Relaxed structures: R-3m Th3N4(0001) on F-43m GaAs(111)B

4 cells of Th3N4(0001) on 4 of GaAs(111)B, with [11-20] along [10-1]; the film is strained by +3.2% and +3.2% in the plane and −3.3% along its normal. The learned potential PET-MAD placed the film on the substrate, for up to three pairs of terminations. DFT then relaxed up to 6 Å on each side of the interface, with the rest of the substrate held and the rest of the film rigid, and the same atoms of each slab alone.

The interface (28 As, 28 Ga, 32 N and 24 Th atoms), relaxed in r2SCAN+rVV10:
112
Lattice="7.9899 0 0 -3.9949 6.9194 0 0 0 51.84" pbc="T T F"
As -0.003 0.291 6.85
Ga 3.992 2.481 6.766
As -1.746 3.308 6.849
As 1.741 3.31 6.847
Ga -2.154 5.673 6.767
Ga 2.153 5.671 6.762
As 0 6.915 6.91
Ga 0.002 0.004 9.331
Ga -1.991 3.454 9.331
Ga 1.993 3.455 9.329
Ga 0.003 6.918 9.406
As 1.993 1.155 10.196
As 6.001 1.155 10.197
As 0.002 4.604 10.196
As 3.996 4.611 10.185
Ga 1.998 1.153 12.633
Ga 5.992 1.153 12.633
Ga 0 4.613 12.633
Ga 3.995 4.613 12.633
As 0 2.307 13.448
As 3.995 2.307 13.448
As -1.998 5.766 13.448
As 1.998 5.766 13.448
Ga 0 2.307 15.894
Ga 3.995 2.307 15.894
Ga -1.998 5.766 15.894
Ga 1.998 5.766 15.894
As 0 0 16.71
As 3.995 0 16.71
As -1.997 3.46 16.71
As 1.997 3.46 16.71
Ga 0 0 19.156
Ga 3.995 0 19.156
Ga -1.997 3.46 19.156
Ga 1.997 3.46 19.156
As 1.998 1.153 19.972
As 5.992 1.153 19.972
As 0 4.613 19.972
As 3.995 4.613 19.972
Ga 1.998 1.153 22.418
Ga 5.992 1.153 22.418
Ga 0 4.613 22.418
Ga 3.995 4.613 22.418
As 3.994 2.302 23.192
As -1.992 5.77 23.189
As 1.99 5.77 23.184
As -0.002 2.309 23.359
Ga 3.983 2.205 25.614
Ga -1.91 5.833 25.608
Ga 1.899 5.828 25.602
Ga -0.03 2.331 25.899
As 2.071 3.519 26.546
As 3.988 6.836 26.533
As 5.874 3.535 26.567
As 3.991 0.005 26.662
Ga 3.956 4.653 27.741
N 1.967 1.191 29.594
N 5.978 1.194 29.569
N -0.028 4.641 29.615
N 3.962 4.647 29.578
Th 3.976 0.041 29.859
Th -0.025 0.152 30.007
Th -1.93 3.432 30.013
Th 1.87 3.431 30.01
N -0.032 2.33 31.581
N 3.982 2.331 31.766
N -2.019 5.81 31.782
N 1.976 5.817 31.781
Th 2.027 1.169 32.844
Th 5.943 1.174 32.847
Th -0.017 4.706 32.835
Th 3.977 4.662 32.854
N -0.022 0.037 33.974
N 3.973 0.037 33.974
N -2.019 3.497 33.974
N 1.976 3.497 33.974
Th -0.021 2.345 35.782
Th 3.974 2.345 35.782
Th -2.019 5.804 35.782
Th 1.976 5.804 35.782
N 1.977 1.191 36.293
N 5.971 1.191 36.293
N -0.021 4.651 36.293
N 3.974 4.651 36.293
N -0.022 2.345 38.18
N 3.973 2.345 38.18
N -2.02 5.805 38.18
N 1.975 5.805 38.18
Th 1.976 1.192 38.689
Th 5.971 1.192 38.689
Th -0.022 4.652 38.689
Th 3.973 4.652 38.689
N -0.022 0.037 40.499
N 3.973 0.037 40.499
N -2.019 3.497 40.499
N 1.976 3.497 40.499
Th -0.035 2.332 41.625
Th 3.96 2.332 41.625
Th -2.032 5.792 41.625
Th 1.963 5.792 41.625
N 1.985 1.192 42.777
N 5.98 1.192 42.777
N -0.012 4.652 42.777
N 3.983 4.652 42.777
Th 3.965 0.026 44.584
Th 7.96 0.026 44.584
Th 1.968 3.486 44.584
Th 5.962 3.486 44.584
N -0.029 2.336 45.049
N 3.966 2.336 45.049
N -2.026 5.795 45.049
N 1.969 5.795 45.049

The strained slab of R-3m Th3N4(0001) alone (32 N and 24 Th atoms), relaxed in r2SCAN+rVV10:
56
Lattice="7.9899 0 0 -3.9949 6.9194 0 0 0 30.24" pbc="T T F"
N 1.985 1.161 7.589
N 5.979 1.161 7.619
N -0.012 4.62 7.62
N 3.983 4.622 7.621
Th -0.008 0.015 8.06
Th 3.974 0.011 8.06
Th 1.986 3.46 8.06
Th 5.979 3.469 8.069
N -0.007 2.3 9.813
N 3.97 2.316 9.814
N -2 5.784 9.814
N 1.985 5.774 9.836
Th 1.985 1.161 10.947
Th 5.988 1.156 10.935
Th -0.013 4.63 10.935
Th 3.974 4.616 10.935
N 3.982 0.008 12.07
N 7.977 0.008 12.07
N 1.985 3.467 12.07
N 5.98 3.467 12.07
Th -0.012 2.315 13.879
Th 3.983 2.315 13.879
Th -2.01 5.775 13.879
Th 1.985 5.775 13.879
N 1.986 1.161 14.389
N 5.98 1.161 14.389
N -0.012 4.621 14.389
N 3.983 4.621 14.389
N -0.013 2.315 16.276
N 3.982 2.315 16.276
N -2.011 5.775 16.276
N 1.984 5.775 16.276
Th 1.985 1.163 16.785
Th 5.979 1.163 16.785
Th -0.013 4.622 16.785
Th 3.982 4.622 16.785
N 3.982 0.007 18.595
N 7.977 0.007 18.595
N 1.985 3.467 18.595
N 5.98 3.467 18.595
Th -0.026 2.302 19.721
Th 3.969 2.302 19.721
Th -2.023 5.762 19.721
Th 1.972 5.762 19.721
N 1.994 1.162 20.873
N 5.989 1.162 20.873
N -0.003 4.622 20.873
N 3.991 4.622 20.873
Th 1.976 3.456 22.68
Th 5.971 3.456 22.68
Th -0.021 6.916 22.68
Th 3.974 6.916 22.68
N -0.02 2.306 23.145
N 3.975 2.306 23.145
N -2.017 5.766 23.145
N 1.978 5.766 23.145

The interface (28 As, 28 Ga, 32 N and 24 Th atoms), relaxed in r2SCAN+rVV10:
112
Lattice="7.9899 0 0 -3.9949 6.9194 0 0 0 53.76" pbc="T T F"
As -2.003 5.761 7.043
Ga -2.003 3.704 8.601
Ga -3.782 6.794 8.609
Ga -0.223 6.79 8.611
As 5.984 1.148 9.13
Ga 1.994 3.463 9.484
As 1.994 1.129 9.749
As -0.03 4.619 9.749
As 4.017 4.624 9.753
Ga 5.992 1.155 11.847
Ga 1.997 1.166 12.171
Ga 0.011 4.606 12.171
Ga 3.985 4.607 12.174
As 0 2.307 12.905
As 3.995 2.307 12.905
As -1.998 5.766 12.905
As 1.998 5.766 12.905
Ga 0 2.307 15.351
Ga 3.995 2.307 15.351
Ga -1.998 5.766 15.351
Ga 1.998 5.766 15.351
As 0 0 16.167
As 3.995 0 16.167
As -1.997 3.46 16.167
As 1.997 3.46 16.167
Ga 0 0 18.613
Ga 3.995 0 18.613
Ga -1.997 3.46 18.613
Ga 1.997 3.46 18.613
As 1.998 1.153 19.429
As 5.992 1.153 19.429
As 0 4.613 19.429
As 3.995 4.613 19.429
Ga 1.998 1.153 21.875
Ga 5.992 1.153 21.875
Ga 0 4.613 21.875
Ga 3.995 4.613 21.875
As 0 2.307 22.691
As 3.995 2.307 22.691
As -1.998 5.766 22.691
As 1.998 5.766 22.691
Ga -0.042 2.319 25.139
Ga -2.047 5.684 25.14
Ga 1.982 5.83 25.117
Ga 4.088 2.352 25.168
As 3.921 0.004 25.82
As 2 3.502 25.841
As 7.963 0.023 25.964
As -1.909 3.453 26.223
Ga 2.581 3.233 28.129
Ga -0.339 6.463 28.166
Ga 7.824 0.085 28.408
Ga -1.409 4.229 28.806
As 5.493 0.79 29.209
As 1.96 1.186 29.176
As 4.135 4.698 29.208
N -0.941 3.701 30.606
N 5.064 0.209 30.995
Th 5.002 2.598 31.615
Th -0.993 5.992 31.622
Th 0.778 2.45 31.704
Th 2.928 5.843 31.761
N 0.885 0.098 32.022
N 2.806 3.55 32.054
N 6.73 1.808 33.067
N 0.533 5.066 33.158
N 5.116 4.581 33.422
N 3.116 1.128 33.575
Th 1.111 0.083 34.493
Th 3.094 3.474 34.498
Th 4.886 0.126 34.598
Th -1.07 3.634 34.606
N 0.983 2.439 35.675
N 4.978 2.439 35.675
N -1.015 5.899 35.675
N 2.98 5.899 35.675
Th 2.98 1.287 37.484
Th 6.975 1.287 37.484
Th 0.983 4.746 37.484
Th 4.978 4.746 37.484
N 0.983 0.133 37.995
N 4.978 0.133 37.995
N -1.014 3.593 37.995
N 2.981 3.593 37.995
N 2.98 1.287 39.881
N 6.974 1.287 39.881
N 0.982 4.747 39.881
N 4.977 4.747 39.881
Th 0.982 0.134 40.391
Th 4.977 0.134 40.391
Th -1.015 3.594 40.391
Th 2.98 3.594 40.391
N 0.982 2.438 42.201
N 4.977 2.438 42.201
N -1.015 5.898 42.201
N 2.98 5.898 42.201
Th 2.967 1.274 43.327
Th 6.962 1.274 43.327
Th 0.97 4.734 43.327
Th 4.965 4.734 43.327
N 0.992 0.134 44.478
N 4.987 0.134 44.478
N -1.006 3.594 44.478
N 2.989 3.594 44.478
Th 0.974 2.428 46.286
Th 4.969 2.428 46.286
Th -1.023 5.888 46.286
Th 2.972 5.888 46.286
N 2.973 1.278 46.751
N 6.968 1.278 46.751
N 0.976 4.737 46.751
N 4.97 4.737 46.751
